Relaxed structures: P63/mmc PtSb(10-10) on Fd-3m Ge(110)

1 cell of PtSb(10-10) on 1 of Ge(110), with [1-210] along [1-10]; the film is strained by +2.5% and −3.8% in the plane and +1.0% along its normal. The learned potential PET-MAD placed the film on the substrate, for up to three pairs of terminations. DFT then relaxed up to 6 Å on each side of the interface, with the rest of the substrate held and the rest of the film rigid, and the same atoms of each slab alone.

The interface (22 Ge, 2 H, 8 Pt and 8 Sb atoms), relaxed in r2SCAN+rVV10:
40
Lattice="4.0008 0 0 0 5.658 0 0 0 50.4" pbc="T T F"
H 0.011 1.942 7.095
H 2.002 5.136 7.092
Ge 0.004 2.852 8.337
Ge 2.004 4.229 8.337
Ge 2.004 0.001 10.309
Ge 0.004 1.418 10.308
Ge 0.002 2.829 12.311
Ge 2.003 4.246 12.311
Ge 2 0 14.312
Ge 0 1.415 14.312
Ge 0 2.829 16.312
Ge 2 4.244 16.312
Ge 2 0 18.312
Ge 0 1.415 18.312
Ge 0 2.829 20.313
Ge 2 4.244 20.313
Ge 2 0 22.313
Ge 0 1.415 22.313
Ge 3.999 2.85 24.282
Ge 1.998 4.265 24.352
Ge 3.998 1.415 26.243
Ge 1.997 0 26.405
Ge 3.997 2.912 28.157
Ge 1.996 4.298 28.511
Sb 3.995 1.278 30.219
Pt 1.995 5.279 30.779
Pt 1.995 2.523 31.612
Sb 3.995 4.066 32.385
Sb 1.994 1.014 33.735
Pt 3.995 5.204 34.834
Pt 3.995 2.398 34.963
Sb 1.994 3.822 36.142
Sb 3.995 0.993 37.284
Pt 1.994 2.403 38.524
Pt 1.993 5.242 38.518
Sb 3.994 3.822 39.727
Sb 1.993 0.992 40.944
Pt 3.99 2.425 42.04
Pt 3.993 5.214 42.041
Sb 1.996 3.822 43.319

The strained slab of P63/mmc PtSb(10-10) alone (8 Pt and 8 Sb atoms), relaxed in r2SCAN+rVV10:
16
Lattice="4.0008 0 0 0 5.658 0 0 0 26.88" pbc="T T F"
Sb 3.993 1.038 6.864
Pt 1.993 2.433 8.107
Pt 1.993 5.301 8.107
Sb 3.993 3.867 9.17
Sb 1.993 1.039 10.45
Pt 3.993 2.468 11.614
Pt 3.993 5.268 11.612
Sb 1.993 3.869 12.867
Sb 3.994 1.039 14.009
Pt 1.993 2.449 15.248
Pt 1.991 5.289 15.243
Sb 3.993 3.868 16.451
Sb 1.992 1.038 17.669
Pt 3.989 2.471 18.765
Pt 3.991 5.261 18.766
Sb 1.994 3.868 20.044
